Relaxed structures from a DFT study of interstitial H near the interface of amorphous ZrO2 on amorphous Al2O3

They can include metastable forms and reference structures, such as a clean host or a free molecule. Learned potentials proposed many of the starting structures, and made any amorphous part.

A periodic cell (Al52HO158Zr40, charge -1), relaxed in r2SCAN:
251
Lattice="11 0 0 0 11 0 0 0 23.5601" pbc="T T T"
O 0.703 4.503 0.141
Al 3.274 7.134 0.081
Zr 0.025 6.557 0.176
Zr 4.62 2.245 0.427
Zr 1.111 9.456 0.418
O 9.602 3.084 0.507
O 3.721 5.401 0.54
O 7.119 7.256 0.495
O 2.303 0.14 0.59
Zr 8.123 1.777 0.842
Zr 4.491 9.975 1.048
O 10.13 8.28 1.093
Zr 8.059 8.914 1.087
O 1.707 7.546 1.226
O 4.392 7.762 1.41
O 8.631 10.928 1.386
O 7.424 4.975 1.617
O 0.839 1.929 1.663
O 6.325 9.825 1.754
Zr 5.333 5.769 1.888
O 4.335 1.068 1.996
O 4.988 3.653 1.998
O 10.222 5.856 2.136
Zr 10.982 3.795 2.161
O 0.785 9.777 2.437
O 6.947 1.591 2.586
O 3.351 9.871 2.716
Zr 2.075 0.588 2.78
O 1.597 4.292 3.078
Zr 10.656 7.994 3.13
O 8.476 8.935 3.132
Zr 3.004 7.923 3.253
O 3.941 6.121 3.381
O 6.628 6.707 3.354
O 9.444 3.561 3.533
Zr 8.257 5.319 3.453
Zr 7.403 10.763 3.503
Zr 5.165 2.378 3.595
O 1.313 7.008 3.818
O 3.272 1.597 4.12
O 9.088 0.734 4.16
O 6.891 3.889 4.224
O 9.344 6.952 4.416
O 5.984 9.543 4.43
O 0.963 0.759 4.477
Zr 2.577 5.038 4.633
O 4.333 3.892 4.687
Zr 7.401 7.934 4.87
Zr 8.351 2.475 5.021
O 10.872 8.901 5.031
O 6.502 1.382 5.123
O 3.385 8.384 5.188
Zr 10.399 10.816 5.509
O 8.375 9.736 5.598
O 1.731 3.463 5.683
O 7.451 5.942 5.662
Zr 2.314 1.48 5.993
Zr 5.743 4.744 5.967
O 10.019 5.082 6.141
Zr 4.735 9.488 6.144
O 1.45 5.977 6.179
O 4.138 0.467 6.291
O 9.981 1.911 6.277
Zr 10.678 7.123 6.268
O 4.075 5.917 6.369
O 6.421 8.304 6.63
O 7.635 3.399 6.731
O 1.302 10.917 6.791
O 4.814 3.261 7.202
Zr 0.654 4.239 7.273
Zr 5.769 1.429 7.444
Zr 8.434 5.176 7.524
O 9.027 7.545 7.544
O 1.064 8.119 7.486
O 9.928 10.421 7.548
Zr 2.837 6.945 7.617
Zr 7.806 9.623 7.567
O 7.777 0.771 7.691
O 1.552 2.393 7.947
O 6.376 5.307 7.934
O 5.812 10.357 7.911
O 3.741 8.777 7.982
H 10.704 6.091 8.155
Zr 9.531 1.578 8.26
O 9.935 3.703 8.41
O 1.914 5.312 8.496
Zr 0.761 9.897 8.454
O 4 1.023 8.882
Zr 5.077 4.235 9.043
O 6.182 2.448 9.219
O 10.989 0.726 9.525
O 4.189 6.093 9.485
O 8.437 9.339 9.506
Zr 4.332 10.069 9.549
O 8.531 5.583 9.565
Zr 2.269 1.801 9.774
Zr 9.476 7.435 9.832
O 2.204 10.444 9.84
O 3.271 3.611 9.927
O 0.057 8.725 10.041
O 8.938 2.174 10.145
O 5.826 8.528 10.166
O 2.272 7.404 10.27
Zr 2.149 5.366 10.505
O 0.807 3.75 10.608
Zr 9.595 4.075 10.607
O 5.893 10.986 10.652
Zr 5.635 1.911 11.116
O 5.65 4.064 11.078
O 10.651 6.074 11.071
Zr 4.54 7.283 11.097
Zr 7.333 9.636 11.178
O 3.691 9.123 11.449
Zr 10.196 0.871 11.465
O 3.742 1.516 11.469
Zr 1.571 8.964 11.543
O 8.494 7.842 11.562
O 1.308 1.468 11.745
O 8.238 0.361 11.96
O 8.279 4.484 12.168
O 3.29 5.935 12.211
O 6.216 6.586 12.224
O 10.195 2.753 12.276
Al 0.901 3.199 12.342
Al 6.557 4.853 12.291
O 10.96 10.121 12.3
Al 10.794 6.302 12.841
Al 2.749 1.225 12.917
O 6.477 2.117 12.956
O 1.158 7.472 13.012
Al 7.614 7.37 13.105
O 0.722 4.812 13.187
O 7.032 9.113 13.17
O 2.125 10.48 13.4
Al 8.123 1.35 13.53
O 2.238 2.915 13.53
O 9.145 6.343 13.693
Al 2.764 6.609 13.8
O 4.244 0.662 13.872
O 9.831 0.754 13.874
O 6.649 4.646 14.054
Al 8.436 4.569 14.138
O 3.573 8.2 14.146
Al 0.334 10.681 14.056
Al 5.635 1.539 14.426
Al 3.586 10.021 14.434
O 8.658 2.835 14.471
O 7.044 0.472 14.734
O 4.406 5.884 14.673
Al 1.549 4.087 14.826
Al 6.881 9.696 14.84
O 6.801 7.341 14.912
O 0.874 1.204 15.076
Al 10.24 2.13 15.089
O 1.97 5.832 15.246
Al 4.934 7.551 15.187
Al 5.428 4.638 15.309
O 5.205 9.502 15.437
O 10.834 9.648 15.402
O 10.847 3.846 15.47
O 5.237 2.847 15.562
O 8.249 9.189 15.841
O 8.445 5.22 15.967
O 3.043 10.755 15.966
Al 8.218 7.321 16.09
Al 2.203 1.321 16.225
O 2.399 3.184 16.166
O 9.994 7.087 16.394
O 9.656 1.233 16.511
Al 9.342 10.431 16.546
Al 10.255 5.191 16.602
Al 0.07 8.462 16.69
O 4.335 7.385 16.856
Al 2.269 6.246 16.988
O 5.868 4.902 17.066
Al 4.357 10.294 17.168
Al 5.505 2.422 17.324
O 1.637 7.915 17.342
O 5.273 0.752 17.388
O 7.251 2.849 17.534
Al 7.656 4.655 17.5
O 0.726 5.494 17.534
O 7.369 7.172 17.679
Al 8.519 1.662 17.755
O 10.362 9.702 17.823
O 8.034 10.982 17.815
O 2.477 1.536 17.935
Al 2.53 3.38 17.96
Al 5.626 7.636 18.005
O 9.583 4.363 18.098
O 3.199 5.173 18.066
O 5.569 9.364 18.204
O 2.992 10.062 18.399
O 4.406 3.162 18.588
Al 4.909 4.984 18.637
Al 2.142 8.65 18.881
Al 6.931 10.219 18.916
O 1.155 3.537 19.134
Al 0.144 5.047 19.215
O 7.614 5.112 19.241
O 9.127 2.061 19.331
Al 2.682 0.497 19.447
O 5.314 6.589 19.361
Al 10.691 10.37 19.438
Al 8.017 6.947 19.454
O 9.751 6.829 19.647
O 0.855 0.625 19.745
O 7.696 8.834 19.716
Al 8.806 3.839 19.778
O 0.684 8.975 19.846
O 1.138 6.235 20.15
O 3.057 7.915 20.165
O 6.695 0.424 20.268
Al 0.987 2.3 20.392
O 2.741 1.994 20.469
O 5.338 4.435 20.452
Al 3.972 3.208 20.576
Al 0.012 7.535 20.605
O 9.447 10.792 20.586
Al 8.253 1.281 20.724
O 10.247 4.246 20.738
O 3.746 10.63 20.758
Al 2.698 6.303 21.003
O 7.823 3.047 21.057
Al 5.712 6.077 21.187
O 7.267 6.939 21.168
O 2.974 4.516 21.337
Al 5.271 0.281 21.445
Al 7.254 8.672 21.426
Al 3.962 8.875 21.39
O 5.061 2.217 21.587
O 5.667 9.357 21.689
Al 6.368 3.458 21.86
O 4.318 6.946 21.94
O 0.422 2.402 22.093
O 0.031 8.044 22.306
Al 9.502 10.633 22.346
O 8.43 1.011 22.492
Al 10.321 3.85 22.553
O 6.365 5.068 22.609
O 1.935 6.339 22.641
O 8.404 9.281 22.606
O 9.393 5.491 22.956
O 3.11 8.928 23.036
Al 2.466 4.539 23.109
O 0.051 10.948 23.078
O 5.084 0.347 23.222
O 2.736 2.764 23.429
Al 1.242 1.517 23.494
O 6.566 2.695 23.511
Al 7.732 5.693 23.55

A periodic cell (Al52HO158Zr40, charge +1), relaxed in r2SCAN:
251
Lattice="11 0 0 0 11 0 0 0 23.5601" pbc="T T T"
O 0.71 4.506 0.116
Zr 0.027 6.542 0.181
Zr 4.611 2.234 0.425
Zr 1.104 9.457 0.353
O 2.305 0.133 0.53
O 9.602 3.091 0.505
O 3.829 5.358 0.505
O 7.015 7.2 0.517
Zr 8.107 1.802 0.799
O 9.97 8.214 1.027
Zr 7.98 8.863 1.045
Zr 4.445 9.979 1.036
O 4.341 7.725 1.432
O 8.54 10.93 1.417
O 1.423 7.592 1.474
O 0.838 1.919 1.639
O 7.45 4.943 1.578
O 6.263 9.773 1.767
Zr 5.39 5.735 1.908
O 4.326 1.026 1.987
O 5 3.632 2.028
Zr 10.999 3.776 2.148
O 10.204 5.795 2.111
O 0.631 9.9 2.321
O 6.959 1.624 2.594
Zr 2.034 0.57 2.743
O 3.23 9.807 2.669
O 1.645 4.316 3.012
Zr 10.677 8.069 2.986
O 8.505 8.952 3.107
Zr 2.966 7.861 3.251
Zr 8.339 5.34 3.369
O 3.949 6.095 3.384
O 6.688 6.688 3.363
Zr 7.449 10.785 3.372
Zr 5.162 2.338 3.607
O 9.511 3.563 3.578
O 1.25 6.991 4.033
O 3.281 1.541 4.105
O 6.983 3.949 4.221
O 9.015 0.701 4.344
O 9.429 6.964 4.357
O 0.956 0.716 4.464
O 6.126 9.634 4.485
Zr 2.661 4.931 4.587
O 4.409 3.874 4.717
Zr 7.499 7.949 4.879
O 10.997 8.966 4.903
Zr 8.356 2.531 5.067
O 3.478 8.388 5.133
O 6.43 1.539 5.199
O 1.749 3.314 5.542
Zr 10.438 10.761 5.541
O 7.533 6.021 5.734
O 8.607 9.504 5.73
Zr 10.997 7.095 5.949
Zr 2.336 1.364 5.962
Zr 5.868 4.745 5.968
Zr 4.807 9.475 6.126
O 10.153 5.179 6.233
O 1.63 5.781 6.226
O 4.165 0.428 6.293
O 10.14 2.145 6.332
O 4.207 5.946 6.413
O 7.689 3.498 6.729
O 6.507 8.345 6.667
O 1.32 10.804 6.771
Zr 0.604 3.989 7.059
O 4.858 3.291 7.198
Zr 5.774 1.46 7.399
O 1.124 8.021 7.44
O 7.829 0.842 7.534
Zr 8.486 5.309 7.578
Zr 2.991 6.925 7.64
Zr 7.826 9.719 7.592
O 9.951 10.498 7.606
O 9.441 7.262 7.737
O 1.575 2.328 7.887
O 3.78 8.758 7.941
O 5.842 10.41 7.939
O 6.417 5.339 7.976
Zr 9.566 1.642 8.267
O 9.976 3.791 8.458
Zr 0.752 9.846 8.471
O 1.303 5.545 8.616
H 0.734 6.333 8.584
O 3.977 1.048 8.897
Zr 5.107 4.243 9.02
O 6.194 2.441 9.22
O 4.058 6.1 9.387
O 0.038 0.768 9.526
O 8.385 9.321 9.508
Zr 4.317 10.095 9.529
O 8.527 5.604 9.627
O 3.166 3.729 9.684
Zr 2.225 1.803 9.779
O 2.197 10.432 9.808
Zr 9.426 7.46 9.945
O 0.063 8.695 10.046
O 8.94 2.171 10.125
O 5.78 8.521 10.144
O 2.279 7.401 10.35
Zr 9.585 4.083 10.641
Zr 2.157 5.331 10.582
O 0.839 3.72 10.661
O 5.795 10.978 10.721
Zr 5.616 1.928 11.113
O 5.554 4.085 11.071
O 10.621 6.078 11.107
Zr 4.482 7.323 11.084
Zr 7.271 9.653 11.216
O 3.68 1.696 11.445
Zr 10.182 0.863 11.471
O 3.679 9.155 11.454
O 8.431 7.893 11.633
Zr 1.559 8.964 11.605
O 1.276 1.439 11.773
O 8.202 0.366 11.941
O 8.219 4.469 12.151
O 3.267 5.903 12.224
O 6.156 6.592 12.211
O 10.162 2.749 12.274
Al 6.498 4.855 12.289
O 10.931 10.107 12.297
Al 0.872 3.178 12.384
Al 2.735 1.242 12.913
O 6.461 2.14 12.94
Al 10.767 6.297 12.886
O 1.138 7.466 13.035
Al 7.532 7.375 13.141
O 0.696 4.805 13.201
O 6.924 9.129 13.178
O 2.104 10.476 13.398
Al 8.102 1.367 13.525
O 2.216 2.913 13.552
O 9.097 6.331 13.691
O 4.245 0.652 13.801
O 9.811 0.762 13.849
Al 2.757 6.596 13.828
O 6.6 4.645 14.051
Al 8.387 4.575 14.15
O 3.561 8.201 14.125
Al 0.31 10.689 14.064
Al 5.608 1.552 14.405
Al 3.578 10.028 14.426
O 8.636 2.844 14.464
O 7.017 0.492 14.723
O 4.37 5.881 14.671
Al 1.522 4.091 14.849
O 6.767 7.328 14.908
Al 6.841 9.724 14.851
O 0.845 1.208 15.073
Al 10.213 2.137 15.093
Al 4.907 7.551 15.188
Al 5.386 4.628 15.315
O 1.936 5.836 15.26
O 5.172 9.51 15.446
O 10.805 9.649 15.396
O 10.822 3.847 15.485
O 5.202 2.83 15.566
O 8.216 9.188 15.822
O 3.05 10.802 15.948
O 8.411 5.221 15.967
Al 8.195 7.315 16.08
Al 2.169 1.336 16.228
O 2.375 3.194 16.175
O 9.97 7.087 16.379
O 9.626 1.229 16.496
Al 9.31 10.427 16.541
Al 10.224 5.194 16.613
Al 0.044 8.461 16.684
O 4.307 7.373 16.849
Al 2.234 6.252 17.001
O 5.831 4.899 17.064
Al 4.33 10.303 17.174
Al 5.479 2.413 17.336
O 1.613 7.925 17.341
O 5.271 0.739 17.452
O 7.223 2.857 17.544
Al 7.62 4.67 17.509
O 0.686 5.518 17.559
Al 8.495 1.667 17.743
O 7.349 7.156 17.667
O 10.329 9.695 17.816
O 8.003 10.987 17.794
O 2.434 1.54 17.938
Al 2.496 3.384 17.969
Al 5.605 7.625 17.992
O 9.543 4.368 18.101
O 3.157 5.182 18.084
O 5.525 9.348 18.198
O 2.962 10.07 18.396
O 4.361 3.16 18.578
Al 4.865 4.978 18.626
Al 2.116 8.658 18.878
Al 6.876 10.241 18.879
O 1.121 3.551 19.138
Al 0.106 5.061 19.235
O 9.119 2.045 19.319
O 7.587 5.122 19.259
O 5.294 6.581 19.348
Al 2.642 0.506 19.443
Al 8.013 6.961 19.438
Al 10.659 10.369 19.422
O 9.744 6.835 19.65
O 0.818 0.624 19.743
O 7.665 8.85 19.671
Al 8.775 3.825 19.767
O 0.659 8.979 19.844
O 1.093 6.216 20.235
O 3.018 7.911 20.177
O 6.668 0.418 20.265
Al 0.941 2.303 20.378
O 5.3 4.42 20.433
O 2.698 2.001 20.472
Al 3.927 3.211 20.579
Al 10.992 7.551 20.619
O 9.415 10.77 20.58
Al 8.234 1.265 20.704
O 10.209 4.23 20.737
O 3.705 10.64 20.765
O 7.787 3.016 21.03
Al 2.671 6.305 21.024
Al 5.745 6.061 21.124
O 7.271 6.969 21.158
Al 5.243 0.289 21.436
O 2.946 4.53 21.363
Al 7.223 8.704 21.372
Al 3.939 8.899 21.358
O 5.017 2.216 21.595
O 5.635 9.366 21.671
Al 6.338 3.446 21.825
O 4.36 6.938 21.899
O 0.402 2.397 22.089
O 0.078 8.068 22.326
Al 9.478 10.616 22.331
O 8.421 1.006 22.488
Al 10.318 3.852 22.538
O 6.394 5.057 22.543
O 8.348 9.283 22.599
O 2.005 6.391 22.747
O 9.396 5.506 22.944
Al 2.485 4.539 23.134
O 3.126 8.883 23.053
O 0.021 10.939 23.072
O 5.087 0.34 23.223
O 2.732 2.764 23.444
Al 1.242 1.519 23.463
O 6.546 2.705 23.498
Al 7.724 5.686 23.504
Al 3.501 7.082 23.528

A periodic cell (Al52HO158Zr40, net moment 1 μB), relaxed in r2SCAN:
251
Lattice="11 0 0 0 11 0 0 0 23.5601" pbc="T T T"
O 0.689 4.502 0.136
Al 3.268 7.127 0.081
Zr 0.005 6.552 0.157
Zr 4.61 2.241 0.417
Zr 1.1 9.457 0.379
O 9.592 3.085 0.518
O 3.711 5.4 0.548
O 7.067 7.241 0.513
O 2.297 0.142 0.574
Zr 8.114 1.773 0.823
O 10.083 8.283 1.045
Zr 4.474 9.972 1.047
Zr 8.019 8.909 1.067
O 1.649 7.541 1.274
O 4.363 7.762 1.415
O 8.596 10.923 1.418
O 7.421 4.971 1.593
O 0.839 1.935 1.665
O 6.302 9.812 1.769
Zr 5.336 5.778 1.873
O 4.328 1.059 1.988
O 4.988 3.654 1.997
O 10.204 5.859 2.109
Zr 10.992 3.8 2.157
O 0.755 9.798 2.394
O 6.95 1.592 2.589
O 3.325 9.857 2.717
Zr 2.079 0.588 2.763
O 1.607 4.323 3.064
Zr 10.629 8.044 3.05
O 8.492 8.924 3.115
Zr 2.958 7.918 3.254
Zr 8.273 5.331 3.397
O 3.923 6.13 3.371
O 6.633 6.697 3.367
Zr 7.428 10.767 3.483
Zr 5.181 2.369 3.582
O 9.486 3.601 3.579
O 1.233 7.055 3.925
O 3.3 1.578 4.117
O 9.09 0.749 4.185
O 6.927 3.901 4.21
O 9.379 6.946 4.39
O 6.031 9.544 4.449
O 0.984 0.74 4.47
Zr 2.647 4.99 4.61
O 4.387 3.895 4.693
Zr 7.448 7.931 4.869
Zr 8.354 2.499 5.027
O 10.88 8.965 4.963
O 6.499 1.415 5.14
O 3.416 8.37 5.169
Zr 10.408 10.84 5.519
O 1.783 3.387 5.629
O 8.429 9.713 5.61
O 7.503 5.957 5.68
Zr 2.35 1.406 5.979
Zr 5.808 4.738 5.974
Zr 10.88 7.159 6.061
Zr 4.772 9.443 6.142
O 1.573 5.909 6.171
O 4.165 0.413 6.288
O 10.045 1.979 6.288
O 10.166 5.19 6.302
O 4.14 5.901 6.432
O 7.701 3.46 6.716
O 6.492 8.296 6.652
O 1.315 10.859 6.777
O 4.861 3.247 7.189
Zr 0.712 4.108 7.195
Zr 5.771 1.409 7.437
Zr 8.467 5.263 7.534
O 1.092 8.087 7.451
O 7.795 0.798 7.645
O 9.255 7.415 7.569
Zr 7.831 9.662 7.569
O 9.936 10.453 7.567
Zr 2.884 6.907 7.664
O 1.588 2.334 7.914
O 5.837 10.347 7.924
O 6.403 5.312 7.958
O 3.76 8.741 7.973
Zr 9.548 1.618 8.265
O 9.998 3.742 8.434
O 1.58 5.421 8.547
Zr 0.756 9.88 8.459
H 0.064 6.304 8.789
O 4.003 1.013 8.879
Zr 5.101 4.22 9.03
O 6.191 2.426 9.223
O 4.103 6.07 9.431
O 0.013 0.748 9.521
O 8.417 9.312 9.503
Zr 4.329 10.058 9.54
O 8.571 5.604 9.565
Zr 2.262 1.779 9.784
O 3.226 3.65 9.789
O 2.208 10.44 9.824
Zr 9.48 7.454 9.893
O 8.939 2.18 10.137
O 0.072 8.732 10.054
O 5.807 8.506 10.16
O 2.283 7.4 10.309
Zr 2.152 5.335 10.53
O 0.828 3.73 10.648
Zr 9.606 4.08 10.627
O 5.849 10.965 10.683
Zr 5.647 1.902 11.121
O 5.606 4.062 11.072
O 10.626 6.065 11.133
Zr 4.505 7.286 11.084
Zr 7.309 9.627 11.195
Zr 10.193 0.863 11.469
O 3.725 1.604 11.455
O 3.691 9.128 11.452
O 8.476 7.861 11.606
Zr 1.57 8.957 11.581
O 1.301 1.447 11.759
O 8.222 0.358 11.947
O 8.25 4.473 12.152
O 3.279 5.914 12.217
O 6.188 6.58 12.214
O 10.184 2.744 12.277
Al 6.529 4.846 12.289
O 10.952 10.114 12.304
Al 0.892 3.181 12.374
Al 2.753 1.226 12.915
Al 10.787 6.291 12.893
O 6.478 2.124 12.955
O 1.154 7.464 13.034
Al 7.575 7.363 13.126
O 0.712 4.795 13.217
O 6.98 9.113 13.175
O 2.121 10.475 13.402
Al 8.118 1.351 13.53
O 2.233 2.901 13.549
O 9.12 6.325 13.707
O 4.257 0.645 13.831
Al 2.768 6.594 13.817
O 9.824 0.754 13.864
O 6.626 4.639 14.052
Al 8.412 4.566 14.147
O 3.57 8.195 14.14
Al 0.326 10.681 14.065
Al 5.627 1.537 14.421
Al 3.588 10.018 14.432
O 8.651 2.834 14.468
O 7.037 0.473 14.731
O 4.392 5.877 14.673
Al 1.538 4.082 14.847
Al 6.863 9.701 14.846
O 6.785 7.326 14.912
O 0.858 1.199 15.086
Al 10.226 2.127 15.099
Al 4.923 7.546 15.192
Al 5.409 4.628 15.313
O 1.96 5.827 15.258
O 5.192 9.499 15.446
O 10.819 9.639 15.398
O 10.837 3.835 15.49
O 5.219 2.834 15.563
O 8.231 9.179 15.836
O 8.426 5.21 15.974
O 3.052 10.779 15.955
Al 8.204 7.309 16.092
Al 2.188 1.324 16.233
O 2.392 3.183 16.176
O 9.98 7.079 16.391
O 9.633 1.222 16.507
Al 9.323 10.42 16.546
Al 10.239 5.185 16.612
Al 0.056 8.454 16.686
O 4.321 7.371 16.857
Al 2.255 6.244 16.998
O 5.847 4.89 17.069
Al 4.345 10.299 17.173
Al 5.49 2.418 17.331
O 1.624 7.914 17.339
O 5.273 0.746 17.416
O 7.236 2.845 17.537
Al 7.636 4.653 17.507
O 0.71 5.494 17.544
O 7.351 7.158 17.678
Al 8.499 1.653 17.754
O 10.345 9.692 17.818
O 8.018 10.972 17.816
O 2.46 1.534 17.942
Al 2.515 3.378 17.97
Al 5.61 7.629 18.007
O 9.566 4.362 18.108
O 3.181 5.172 18.083
O 5.544 9.355 18.204
O 2.975 10.064 18.395
O 4.387 3.157 18.594
Al 4.891 4.978 18.642
Al 2.13 8.65 18.875
Al 6.902 10.219 18.91
O 1.139 3.535 19.141
Al 0.126 5.041 19.221
O 9.109 2.051 19.33
O 7.593 5.105 19.25
O 5.302 6.585 19.367
Al 10.675 10.366 19.426
Al 2.661 0.494 19.45
Al 7.995 6.94 19.458
O 0.834 0.622 19.747
O 9.728 6.832 19.654
O 7.659 8.823 19.71
Al 8.789 3.829 19.778
O 0.672 8.975 19.838
O 1.112 6.227 20.166
O 3.038 7.907 20.163
O 6.676 0.413 20.274
Al 0.965 2.296 20.393
O 2.719 1.989 20.479
O 5.319 4.428 20.455
Al 3.949 3.204 20.579
Al 10.996 7.54 20.596
O 9.426 10.775 20.575
Al 8.236 1.27 20.721
O 10.228 4.235 20.741
O 3.722 10.623 20.763
Al 2.676 6.3 21.005
O 7.808 3.036 21.061
Al 5.691 6.073 21.185
O 7.251 6.933 21.186
O 2.956 4.517 21.346
Al 5.25 0.274 21.445
Al 7.225 8.671 21.416
Al 3.94 8.868 21.387
O 5.038 2.213 21.595
O 5.641 9.35 21.7
Al 6.348 3.454 21.851
O 4.298 6.944 21.944
O 0.406 2.398 22.098
O 0.034 8.06 22.298
Al 9.494 10.614 22.328
O 8.426 0.996 22.492
Al 10.305 3.843 22.55
O 6.336 5.06 22.61
O 8.374 9.277 22.602
O 1.923 6.346 22.657
O 9.376 5.493 22.944
O 3.083 8.917 23.042
Al 2.455 4.538 23.113
O 0.031 10.949 23.076
O 5.08 0.34 23.225
O 2.726 2.766 23.435
Al 1.236 1.523 23.49
O 6.557 2.69 23.508
Al 7.71 5.699 23.52
